Relaxed structures from a DFT study of these cases:
- Al on Si's site with added H near the interface of nitrided SiO2 on the polar faces of 4H-SiC
- Al on Si's site near the interface of nitrided SiO2 on the polar faces of 4H-SiC

They can include metastable forms and reference structures, such as a clean host or a free molecule. Learned potentials proposed many of the starting structures, and made any amorphous part.

A periodic cell (C83H4N13O62Si122, charge +1), relaxed in HSE06:
284
Lattice="11.0972 0 0 -0.4268 11.089 0 -0.4669 -0.38 26.8402" pbc="T T T"
C 7.985 0.699 0.551
C 2.027 2.059 0.723
C 3.284 7.289 0.697
C 0.201 7.942 0.685
C 10.126 2.937 0.811
C 6.333 6.515 0.757
N 5.002 1.374 0.942
C 1.211 5.057 0.878
N 8.369 8.785 0.904
N 5.401 9.564 0.885
N 10.54 10.968 0.914
N 7.091 3.606 0.989
N 4.19 4.282 0.992
N 9.244 5.822 1.025
N 2.446 10.247 0.959
Si 9.725 1.132 1.313
Si 5.022 7.852 1.291
Si 1.988 8.547 1.337
Si 10.042 9.285 1.3
Si 7.099 10.006 1.261
Si 1.574 0.322 1.364
Si 6.678 1.899 1.356
Si 3.755 2.587 1.372
Si 0.762 3.329 1.431
Si 8.772 4.134 1.439
Si 5.838 4.776 1.445
Si 2.942 5.515 1.434
Si 8.041 7.074 1.41
Si 4.135 10.756 1.372
Si -0.164 6.247 1.473
C 9.678 1.132 3.22
C 6.704 1.854 3.249
C 4.988 7.771 3.208
C 1.987 8.494 3.236
C 10.12 9.235 3.216
C 7.122 10.027 3.192
C 1.574 0.376 3.257
C 3.708 2.589 3.269
C 0.742 3.332 3.3
C 8.826 4.087 3.307
C 5.85 4.827 3.312
C 2.878 5.563 3.304
C -0.124 6.285 3.326
C 7.972 7.055 3.286
C 4.137 10.73 3.261
Si 8.831 10.483 3.838
Si 6.271 0.138 3.879
Si 3.283 0.868 3.89
Si 0.295 1.604 3.878
Si 8.398 2.353 3.883
Si 5.421 3.088 3.899
Si 2.45 3.828 3.914
Si 10.543 4.558 3.922
Si 7.551 5.327 3.922
Si 4.578 6.062 3.908
Si 1.586 6.784 3.909
Si 9.683 7.533 3.9
Si 6.692 8.296 3.86
Si 3.704 9.003 3.865
Si 0.718 9.734 3.867
C 8.827 10.478 5.749
C 6.269 0.136 5.784
C 3.287 0.872 5.788
C 0.293 1.607 5.775
C 8.399 2.355 5.778
C 5.424 3.092 5.792
C 2.443 3.833 5.8
C 10.544 4.566 5.805
C 7.55 5.323 5.804
C 4.575 6.062 5.797
C 1.583 6.789 5.803
C 9.679 7.528 5.789
C 6.688 8.28 5.772
C 3.705 9.002 5.777
C 0.72 9.732 5.771
Si 1.58 0.369 6.368
Si 9.672 1.117 6.35
Si 6.696 1.859 6.409
Si 3.721 2.6 6.407
Si 0.734 3.335 6.4
Si 8.826 4.087 6.397
Si 5.845 4.822 6.417
Si 2.872 5.562 6.411
Si -0.132 6.301 6.403
Si 7.969 7.047 6.411
Si 4.988 7.781 6.414
Si 2.004 8.51 6.417
Si 10.106 9.246 6.376
Si 7.119 9.995 6.397
Si 4.135 10.726 6.407
C 9.654 1.128 8.248
C 1.565 0.363 8.267
C 6.696 1.863 8.302
C 3.723 2.598 8.292
C 0.734 3.336 8.288
C 8.821 4.092 8.272
C 5.842 4.818 8.308
C 2.875 5.562 8.293
C -0.138 6.31 8.283
C 7.974 7.042 8.308
C 4.987 7.776 8.309
C 2.001 8.513 8.323
C 10.101 9.249 8.288
C 7.118 9.992 8.297
C 4.13 10.728 8.311
Si 10.918 -0.097 8.722
Si 10.091 2.857 8.849
Si 7.961 0.626 8.922
Si 4.991 1.367 8.936
Si 2.028 2.078 8.887
Si 7.126 3.593 8.929
Si 4.14 4.325 8.945
Si 1.163 5.098 8.885
Si 9.263 5.806 8.926
Si 6.265 6.543 8.94
Si 0.292 8.015 8.945
Si 8.393 8.764 8.935
Si 5.412 9.491 8.943
Si 3.286 7.276 8.955
Si 2.43 10.232 8.951
H 0.315 10.712 10.189
C 10.098 2.837 10.697
C 1.17 5.106 10.746
C 8.009 0.626 10.817
C 5.001 1.362 10.832
C 2.05 2.058 10.756
C 7.143 3.594 10.823
C 9.275 5.797 10.827
C 6.275 6.541 10.835
C 8.415 8.771 10.83
C 5.417 9.482 10.844
C -0.07 -0.142 10.905
C 4.149 4.327 10.855
C 3.281 7.271 10.861
C 0.283 8.01 10.856
C 2.418 10.239 10.881
Si 0.742 3.339 11.143
Si 9.713 1.172 11.412
Si 6.71 1.872 11.436
Si 8.867 4.064 11.432
Si 7.988 7.036 11.435
Si 3.721 2.603 11.467
Si 5.869 4.818 11.477
Si 2.849 5.54 11.492
Si -0.117 6.265 11.49
Si 4.989 7.747 11.495
Si 1.989 8.489 11.495
Si 10.108 9.218 11.511
Si 7.123 9.994 11.453
Si 4.153 10.725 11.468
Si 1.672 0.436 11.626
C 0.742 3.321 12.866
C 9.748 1.154 13.302
C 6.695 1.878 13.301
C 8.913 4.041 13.344
C 8.005 7.051 13.296
C 7.117 10.004 13.333
C 3.697 2.608 13.375
C 5.914 4.827 13.387
C 2.829 5.498 13.425
C -0.122 6.245 13.439
C 4.973 7.716 13.412
C 1.972 8.479 13.373
C 10.118 9.297 13.396
C 4.145 10.708 13.357
C 1.61 0.418 13.546
Si 6.268 0.158 13.948
Si 0.364 1.845 13.906
Si 8.419 2.348 13.908
Si 2.218 3.734 13.884
Si -0.368 4.379 13.894
Si 7.672 5.323 13.921
Si 3.69 8.975 13.934
Si 8.808 10.543 13.938
Si 3.363 0.89 14.036
Si 5.436 3.126 13.994
Si 9.68 7.566 13.969
Si 6.705 8.257 13.967
Si 4.559 5.954 14.055
Si 1.572 6.724 14.09
Si 0.726 9.724 14.088
C 0.735 3.301 15.181
H 6.721 8.259 15.446
O 8.424 2.178 15.54
O 7.975 5.442 15.528
O 3.671 0.972 15.648
O 3.485 8.934 15.55
O 8.571 10.738 15.565
N 6.324 0.415 15.683
N 5.4 3.105 15.749
O 4.555 5.664 15.689
N 9.51 7.766 15.672
N 0.74 9.412 15.819
N 1.638 6.785 15.861
Si 7.946 0.753 16.187
Si 5.09 1.472 16.304
H 0.716 3.272 16.268
Si 2.136 8.424 16.298
Si 9 6.307 16.435
Si 5.025 4.494 16.737
O 10.374 5.435 16.689
Si -0.616 8.765 16.706
Si 0.619 6.246 17.185
O 6.134 5.179 17.705
O 8.234 6.758 17.749
O 0.037 7.673 17.72
O 7.934 0.873 17.761
O 3.934 3.922 17.829
O 2.593 8.415 17.819
O 9.783 9.69 17.826
O 4.939 1.527 17.914
Si 6.887 6.346 18.528
O 1.162 5.648 18.608
O 5.976 7.674 18.688
O 0.292 0.651 18.817
Si 4.009 2.583 18.756
O 2.532 1.969 18.94
Si 10.024 10.474 19.218
Si 7.631 0.38 19.264
O 6.04 10.336 19.295
Si 2.475 8.847 19.357
O 2.076 10.41 19.367
Si 1.733 0.733 19.56
Si 5.546 8.839 19.73
O 9.009 -0.252 19.77
O 7.45 5.805 19.931
Si 0.688 6.368 20.03
O 3.958 8.772 19.975
O 7.418 1.722 20.128
O 10.15 6.202 20.119
O 1.437 7.827 20.082
O 4.616 2.796 20.225
O -0.369 9.824 20.561
O 8.929 3.877 20.847
Si 8.814 5.504 20.751
O 6.23 8.465 21.134
O 1.431 0.871 21.157
Si 7.919 2.7 21.33
O 1.196 5.657 21.396
Si 5.13 2.612 21.744
Si 0.217 10.691 21.826
O 6.549 3.379 21.884
O 5.44 1.074 22.165
O 8.575 6.105 22.221
O 7.625 10.413 22.157
O 8.642 1.833 22.494
Si 6.623 9.205 22.496
O 10.536 0.071 22.767
O 3.997 3.119 22.759
O 1.265 9.927 22.797
Si 8.979 0.331 22.997
Si 1.297 5.773 22.999
O 5.339 9.814 23.253
O 7.349 8.148 23.429
Si 5.292 0.233 23.538
O 1.841 4.364 23.535
Si 7.735 6.597 23.487
O 2.343 6.913 23.456
O 6.401 5.702 23.681
O -0.089 6.109 23.749
O 3.734 0.209 23.881
Si 3.192 3.662 24.036
Si 2.038 10.36 24.158
O 8.628 0.017 24.565
O 4.584 7.317 24.694
O 6.146 0.863 24.785
O 4.198 4.683 24.782
Si 5.293 5.865 24.832
O 8.642 6.532 24.804
Si 2.989 7.523 24.793
O 2.554 9.053 24.929
O 1.517 0.139 25.13
O 2.651 2.542 25.074
Si 10.126 6.047 25.1
O -0.048 2.168 25.226
O 8.276 2.363 25.363
Si 7.607 0.863 25.509
O 9.978 4.471 25.487
Si 1.43 1.658 25.681
Si 9.737 2.911 25.831
O 2.537 6.714 26.136
O -0.298 7.136 26.137
O 6.108 5.87 26.221
H 0.784 4.683 26.629

A periodic cell (C83H4N13O62Si122, charge +1), relaxed in HSE06:
284
Lattice="11.0972 0 0 -0.4268 11.089 0 -0.4669 -0.38 26.8402" pbc="T T T"
C 7.99 0.708 0.555
C 2.032 2.07 0.725
C 3.289 7.299 0.698
C 0.205 7.952 0.687
C 10.131 2.947 0.813
C 6.34 6.524 0.759
N 5.009 1.385 0.945
C 1.217 5.069 0.879
N 8.375 8.795 0.909
N 5.408 9.574 0.888
N 10.547 10.978 0.919
N 7.097 3.615 0.993
N 4.196 4.294 0.993
N 9.249 5.831 1.031
N 2.452 10.258 0.964
Si 9.728 1.142 1.313
Si 5.029 7.861 1.292
Si 1.993 8.556 1.336
Si 10.047 9.294 1.303
Si 7.105 10.017 1.266
Si 1.579 0.333 1.362
Si 6.686 1.909 1.361
Si 3.763 2.599 1.368
Si 0.767 3.342 1.428
Si 8.777 4.143 1.444
Si 5.845 4.787 1.447
Si 2.948 5.526 1.435
Si 8.047 7.084 1.415
Si 4.144 10.766 1.371
Si -0.16 6.257 1.476
C 9.68 1.14 3.22
C 4.995 7.781 3.21
C 1.995 8.504 3.238
C 10.125 9.246 3.22
C 7.13 10.036 3.198
C 1.58 0.389 3.265
C 6.712 1.862 3.255
C 3.717 2.603 3.267
C 0.747 3.347 3.299
C 8.832 4.095 3.313
C 5.858 4.837 3.314
C 2.884 5.574 3.305
C -0.119 6.297 3.33
C 7.98 7.065 3.292
C 4.147 10.739 3.261
Si 8.837 10.493 3.848
Si 6.28 0.147 3.886
Si 3.302 0.882 3.873
Si 0.289 1.624 3.863
Si 8.406 2.361 3.896
Si 5.432 3.099 3.901
Si 2.456 3.84 3.912
Si 10.546 4.572 3.925
Si 7.558 5.337 3.928
Si 4.586 6.071 3.911
Si 1.592 6.794 3.913
Si 9.689 7.545 3.911
Si 6.699 8.305 3.867
Si 3.713 9.011 3.866
Si 0.721 9.739 3.859
C 6.274 0.143 5.79
C 3.31 0.891 5.782
C 0.281 1.637 5.768
C 8.413 2.356 5.791
C 5.439 3.101 5.791
C 2.449 3.843 5.798
C 10.548 4.581 5.806
C 7.56 5.331 5.809
C 4.582 6.069 5.799
C 1.588 6.802 5.806
C 9.691 7.548 5.8
C 6.696 8.288 5.777
C 3.715 9.009 5.778
C 0.731 9.755 5.773
C 8.834 10.487 5.758
Si 1.588 0.436 6.213
Si 9.677 1.111 6.397
Si 6.707 1.865 6.419
Si 3.739 2.622 6.404
Si 0.735 3.36 6.402
Si 8.833 4.091 6.409
Si 5.856 4.831 6.423
Si 2.88 5.572 6.415
Si -0.128 6.314 6.413
Si 7.979 7.055 6.422
Si 4.999 7.786 6.421
Si 2.022 8.514 6.421
Si 10.106 9.266 6.411
Si 7.126 10.001 6.41
Si 4.147 10.725 6.418
H 1.024 10.52 7.646
C 1.566 0.307 8.323
C 9.683 1.104 8.278
C 6.705 1.864 8.308
C 3.735 2.594 8.28
C 0.735 3.321 8.28
C 8.828 4.089 8.28
C 5.847 4.818 8.31
C 2.878 5.559 8.293
C -0.131 6.308 8.289
C 7.982 7.043 8.313
C 4.993 7.776 8.313
C 2.011 8.518 8.331
C 10.12 9.263 8.312
C 7.129 9.994 8.304
C 4.144 10.726 8.318
Si 7.976 0.629 8.941
Si 5.005 1.365 8.946
Si 2.046 2.095 8.865
Si 10.085 2.837 8.869
Si 7.131 3.593 8.939
Si 1.166 5.094 8.891
Si 9.268 5.804 8.937
Si 6.273 6.543 8.948
Si 8.407 8.765 8.946
Si 10.914 -0.112 8.995
Si 4.145 4.327 8.95
Si 3.293 7.27 8.963
Si 0.292 8.016 8.966
Si 5.43 9.488 8.955
Si 2.495 10.197 9.034
C 2.038 2.042 10.718
C 10.081 2.829 10.713
C 1.164 5.099 10.747
C 7.986 0.629 10.833
C 4.992 1.359 10.834
C 7.137 3.594 10.829
C 9.272 5.797 10.834
C 6.273 6.539 10.839
C 8.413 8.774 10.835
C -0.12 -0.104 10.866
C 4.144 4.319 10.853
C 3.279 7.261 10.864
C 0.279 8.013 10.867
C 5.414 9.478 10.85
C 2.431 10.217 10.901
Si 0.728 3.325 11.137
Si 6.699 1.871 11.447
Si 8.863 4.061 11.441
Si 7.988 7.041 11.44
Si 1.585 0.386 11.521
Si 9.699 1.145 11.455
Si 3.703 2.59 11.458
Si 5.864 4.816 11.482
Si 2.843 5.53 11.495
Si -0.122 6.267 11.495
Si 4.986 7.743 11.501
Si 1.985 8.476 11.506
Si 10.111 9.267 11.494
Si 7.12 9.995 11.463
Si 4.153 10.722 11.484
C 0.739 3.314 12.859
C 9.724 1.167 13.342
C 6.682 1.88 13.31
C 7.998 7.053 13.299
C 7.108 10.005 13.343
C 3.684 2.603 13.361
C 8.904 4.043 13.353
C 5.905 4.825 13.39
C 2.823 5.493 13.425
C -0.127 6.243 13.441
C 4.968 7.714 13.415
C 1.967 8.473 13.379
C 10.11 9.305 13.392
C 4.14 10.705 13.362
C 1.591 0.409 13.492
Si 0.358 1.834 13.894
Si 8.404 2.355 13.931
Si 2.211 3.727 13.88
Si -0.371 4.373 13.89
Si 7.666 5.326 13.924
Si 3.684 8.973 13.937
Si 6.257 0.159 13.955
Si 3.335 0.883 14.009
Si 5.419 3.123 13.991
Si 9.676 7.574 13.963
Si 6.699 8.257 13.973
Si 8.8 10.549 13.954
Si 4.551 5.953 14.057
Si 1.566 6.721 14.092
Si 0.717 9.732 14.076
C 0.735 3.293 15.173
O 7.964 5.449 15.532
H 6.712 8.253 15.451
O 3.639 0.97 15.626
O 8.387 2.191 15.565
O 3.483 8.932 15.554
O 8.545 10.74 15.581
N 6.299 0.416 15.69
N 5.368 3.104 15.747
O 4.547 5.669 15.692
N 9.505 7.772 15.67
N 0.736 9.418 15.813
N 1.632 6.787 15.863
Si 7.92 0.758 16.198
Si 5.054 1.469 16.295
H 0.718 3.267 16.261
Si 2.129 8.429 16.294
Si 8.993 6.314 16.434
Si 5.012 4.495 16.738
O 10.365 5.439 16.69
Si -0.619 8.771 16.701
Si 0.611 6.25 17.183
O 6.126 5.177 17.705
O 8.226 6.763 17.749
O 0.03 7.677 17.718
O 7.911 0.872 17.773
O 3.924 3.929 17.837
O 2.582 8.427 17.818
O 9.785 9.695 17.826
O 4.902 1.521 17.906
Si 6.88 6.345 18.527
O 1.156 5.653 18.608
O 5.967 7.671 18.698
O 0.279 0.658 18.831
Si 3.994 2.586 18.757
O 2.514 1.984 18.956
Si 10.016 10.474 19.22
Si 7.621 0.375 19.274
O 6.026 10.335 19.311
Si 2.464 8.854 19.356
O 2.067 10.419 19.375
Si 1.721 0.74 19.569
Si 5.534 8.836 19.738
O 8.998 -0.263 19.774
O 7.445 5.802 19.93
Si 0.683 6.373 20.027
O 3.945 8.772 19.979
O 7.415 1.717 20.142
O 10.145 6.203 20.122
O 1.427 7.835 20.083
O 4.615 2.791 20.223
O -0.376 9.825 20.566
Si 8.809 5.505 20.75
O 8.926 3.878 20.854
O 6.214 8.463 21.146
O 1.422 0.873 21.168
Si 7.916 2.701 21.336
O 1.194 5.665 21.397
Si 5.127 2.613 21.742
Si 0.211 10.691 21.83
O 6.546 3.38 21.889
O 5.436 1.077 22.171
O 8.572 6.11 22.221
O 7.615 10.418 22.163
O 8.64 1.836 22.502
Si 6.615 9.208 22.502
O 10.53 0.067 22.775
O 3.994 3.126 22.758
O 1.26 9.929 22.805
Si 8.974 0.333 23.001
Si 1.298 5.782 22.998
O 5.335 9.818 23.268
O 7.346 8.153 23.435
Si 5.288 0.239 23.545
O 1.841 4.373 23.538
Si 7.735 6.603 23.487
O 2.346 6.919 23.457
O 6.402 5.707 23.685
O -0.086 6.119 23.752
O 3.731 0.215 23.891
Si 3.192 3.669 24.035
Si 2.035 10.364 24.163
O 8.625 0.022 24.57
O 4.585 7.323 24.702
O 6.143 0.872 24.792
O 4.199 4.689 24.785
Si 5.294 5.87 24.835
O 8.643 6.539 24.805
Si 2.99 7.529 24.795
O 2.552 9.058 24.936
O 1.516 0.144 25.138
O 2.652 2.55 25.075
Si 10.128 6.056 25.1
O -0.046 2.176 25.229
O 8.276 2.371 25.367
Si 7.606 0.871 25.511
O 9.981 4.48 25.492
Si 1.432 1.666 25.681
Si 9.738 2.92 25.831
O 2.538 6.721 26.14
O -0.298 7.146 26.14
O 6.111 5.875 26.225
H 0.789 4.698 26.63

A periodic cell (C83H4N13O62Si122, net moment 1 μB), relaxed in HSE06:
284
Lattice="11.0972 0 0 -0.4268 11.089 0 -0.4669 -0.38 26.8402" pbc="T T T"
C 7.99 0.7 0.557
C 2.033 2.061 0.726
C 3.289 7.291 0.701
C 0.205 7.944 0.69
C 10.131 2.938 0.816
C 6.338 6.516 0.761
N 5.009 1.376 0.944
C 1.216 5.058 0.88
N 8.374 8.785 0.906
N 5.407 9.565 0.887
N 10.546 10.969 0.915
N 7.097 3.607 0.991
N 4.196 4.284 0.992
N 9.248 5.822 1.026
N 2.452 10.248 0.959
Si 9.732 1.133 1.323
Si 5.028 7.853 1.301
Si 1.993 8.549 1.344
Si 10.047 9.286 1.31
Si 7.104 10.006 1.272
Si 1.579 0.323 1.373
Si 6.684 1.901 1.367
Si 3.762 2.588 1.38
Si 0.767 3.331 1.439
Si 8.777 4.135 1.449
Si 2.947 5.516 1.44
Si 8.047 7.075 1.418
Si 4.141 10.757 1.38
Si 5.844 4.777 1.452
Si -0.16 6.248 1.48
C 9.684 1.133 3.223
C 4.994 7.772 3.211
C 1.993 8.495 3.238
C 10.126 9.237 3.219
C 7.129 10.029 3.196
C 1.579 0.378 3.26
C 6.712 1.855 3.255
C 3.715 2.591 3.271
C 0.748 3.333 3.304
C 8.832 4.087 3.313
C 5.857 4.828 3.315
C 2.884 5.563 3.305
C -0.119 6.286 3.328
C 7.978 7.056 3.289
C 4.143 10.732 3.262
Si 6.277 0.14 3.888
Si 3.289 0.869 3.899
Si 0.3 1.604 3.891
Si 8.408 2.351 3.899
Si 5.428 3.089 3.908
Si 2.455 3.828 3.921
Si 10.549 4.56 3.931
Si 7.558 5.328 3.931
Si 4.584 6.063 3.915
Si 1.591 6.785 3.914
Si 9.69 7.536 3.911
Si 6.699 8.298 3.869
Si 3.711 9.005 3.871
Si 0.723 9.737 3.879
Si 8.838 10.486 3.852
C 6.276 0.137 5.787
C 3.293 0.873 5.789
C 0.299 1.608 5.779
C 8.412 2.35 5.789
C 5.433 3.093 5.794
C 2.449 3.833 5.803
C 10.55 4.568 5.808
C 7.558 5.324 5.809
C 4.581 6.063 5.799
C 1.588 6.788 5.8
C 9.688 7.535 5.794
C 6.696 8.282 5.775
C 3.713 9.003 5.774
C 0.727 9.735 5.774
C 8.835 10.48 5.755
Si 1.582 0.373 6.39
Si 9.69 1.108 6.395
Si 6.707 1.859 6.418
Si 3.729 2.599 6.412
Si 0.736 3.334 6.41
Si 8.834 4.083 6.408
Si 5.853 4.823 6.423
Si 2.877 5.562 6.417
Si -0.128 6.304 6.412
Si 7.979 7.049 6.42
Si 4.995 7.784 6.419
Si 2.011 8.51 6.415
Si 10.114 9.257 6.403
Si 7.129 9.998 6.407
Si 4.141 10.728 6.414
C 1.588 0.382 8.261
C 9.69 1.103 8.273
C 6.706 1.862 8.307
C 3.736 2.604 8.29
C 0.736 3.34 8.291
C 8.828 4.089 8.28
C 5.848 4.821 8.311
C 2.88 5.559 8.295
C -0.132 6.312 8.287
C 7.981 7.043 8.312
C 4.996 7.777 8.31
C 2.02 8.498 8.303
C 10.101 9.257 8.287
C 7.124 9.995 8.301
C 4.137 10.726 8.311
Si -0.107 -0.114 8.928
Si 7.988 0.629 8.931
Si 4.997 1.364 8.936
Si 2.037 2.083 8.882
Si 10.093 2.837 8.862
Si 7.132 3.593 8.933
Si 4.146 4.326 8.946
Si 1.163 5.099 8.887
Si 9.27 5.806 8.93
Si 6.273 6.546 8.942
Si 0.296 8.037 8.946
Si 8.407 8.772 8.934
Si 5.418 9.496 8.944
Si 2.416 10.231 8.948
Si 3.292 7.275 8.952
H 0.73 9.752 9.764
C 2.046 2.068 10.744
C 10.084 2.837 10.71
C 1.166 5.108 10.748
C -0.113 -0.092 10.849
C 7.987 0.635 10.828
C 4.992 1.367 10.831
C 7.138 3.598 10.827
C 9.271 5.801 10.831
C 6.275 6.545 10.837
C 8.413 8.78 10.83
C 5.414 9.484 10.844
C 4.148 4.329 10.854
C 3.281 7.269 10.86
C 0.277 8.012 10.869
C 2.428 10.23 10.876
Si 0.732 3.335 11.138
Si 9.702 1.152 11.436
Si 6.699 1.875 11.436
Si 8.865 4.065 11.433
Si 7.99 7.048 11.431
Si 7.119 10.001 11.45
Si 1.591 0.403 11.514
Si 3.705 2.601 11.458
Si 5.865 4.823 11.475
Si 2.845 5.54 11.487
Si -0.123 6.268 11.49
Si 4.987 7.751 11.49
Si 1.989 8.489 11.495
Si 10.11 9.28 11.484
Si 4.148 10.729 11.463
C 0.733 3.328 12.862
C 9.725 1.174 13.333
C 6.683 1.887 13.305
C 7.999 7.061 13.296
C 7.108 10.012 13.336
C 3.687 2.614 13.366
C 8.903 4.051 13.351
C 5.906 4.833 13.389
C 2.824 5.502 13.424
C -0.13 6.25 13.442
C 4.968 7.722 13.411
C 1.967 8.482 13.375
C 10.11 9.314 13.388
C 4.137 10.713 13.352
C 1.591 0.419 13.494
Si 6.255 0.164 13.942
Si 0.357 1.843 13.889
Si 8.405 2.361 13.921
Si 2.209 3.736 13.878
Si -0.374 4.381 13.892
Si 7.665 5.334 13.918
Si 3.684 8.982 13.928
Si 8.8 10.557 13.942
Si 3.335 0.891 14.003
Si 5.42 3.13 13.985
Si 9.677 7.583 13.955
Si 6.699 8.265 13.963
Si 4.551 5.961 14.051
Si 1.565 6.73 14.082
Si 0.718 9.743 14.067
C 0.733 3.301 15.176
H 6.714 8.262 15.443
O 7.962 5.458 15.53
O 3.486 8.939 15.55
O 3.641 0.974 15.625
O 8.387 2.196 15.559
O 8.546 10.745 15.575
N 6.3 0.418 15.683
N 5.373 3.108 15.746
O 4.549 5.675 15.69
N 9.508 7.779 15.667
N 0.738 9.427 15.81
N 1.631 6.795 15.86
Si 7.919 0.761 16.185
Si 5.056 1.472 16.285
H 0.717 3.273 16.264
Si 2.13 8.437 16.284
Si 8.991 6.324 16.427
Si 5.014 4.497 16.73
O 10.361 5.448 16.696
Si -0.616 8.777 16.693
Si 0.61 6.26 17.176
O 6.125 5.179 17.705
O 8.223 6.772 17.745
O 0.029 7.686 17.718
O 7.912 0.874 17.763
O 3.927 3.933 17.836
O 2.581 8.433 17.811
O 9.788 9.702 17.822
O 4.904 1.521 17.901
Si 6.879 6.349 18.52
O 1.154 5.66 18.605
Si 3.997 2.587 18.749
O 5.962 7.672 18.696
O 0.275 0.668 18.831
O 2.514 1.988 18.951
Si 10.014 10.48 19.215
Si 7.619 0.377 19.261
Si 2.461 8.859 19.347
O 6.025 10.337 19.303
O 2.062 10.424 19.369
Si 1.719 0.746 19.564
Si 5.531 8.84 19.733
O 8.995 -0.261 19.767
O 7.444 5.808 19.925
Si 0.68 6.379 20.022
O 3.942 8.779 19.974
O 7.412 1.718 20.132
O 10.142 6.206 20.119
O 1.425 7.84 20.079
O 4.613 2.784 20.22
O -0.378 9.833 20.563
Si 8.806 5.506 20.745
O 8.922 3.878 20.844
O 6.21 8.468 21.141
O 1.423 0.879 21.163
Si 7.913 2.7 21.328
O 1.19 5.671 21.392
Si 5.125 2.608 21.738
Si 0.211 10.697 21.827
O 6.543 3.381 21.88
O 5.442 1.075 22.17
O 8.569 6.102 22.218
O 7.622 10.412 22.158
O 8.635 1.834 22.494
Si 6.618 9.206 22.499
O 10.53 0.075 22.771
O 3.992 3.118 22.753
O 1.26 9.933 22.797
Si 8.971 0.333 23.001
Si 1.293 5.779 22.996
O 5.341 9.818 23.266
O 7.348 8.145 23.425
Si 5.293 0.239 23.547
O 1.841 4.368 23.523
Si 7.735 6.594 23.487
O 2.338 6.918 23.457
O 6.401 5.7 23.683
O -0.092 6.11 23.75
O 3.734 0.214 23.88
Si 3.188 3.663 24.031
Si 2.037 10.365 24.159
O 8.62 0.016 24.566
O 4.583 7.318 24.679
O 6.146 0.871 24.791
O 4.196 4.685 24.774
Si 5.291 5.866 24.833
O 8.644 6.533 24.802
Si 2.989 7.526 24.794
O 2.556 9.056 24.924
O 1.517 0.144 25.129
O 2.647 2.545 25.067
Si 10.127 6.047 25.106
O -0.046 2.17 25.228
O 8.281 2.362 25.364
Si 7.607 0.865 25.521
O 9.978 4.471 25.485
Si 1.431 1.661 25.689
Si 9.739 2.912 25.84
O 2.546 6.719 26.137
O -0.297 7.139 26.138
O 6.103 5.876 26.221
H 0.789 4.684 26.631
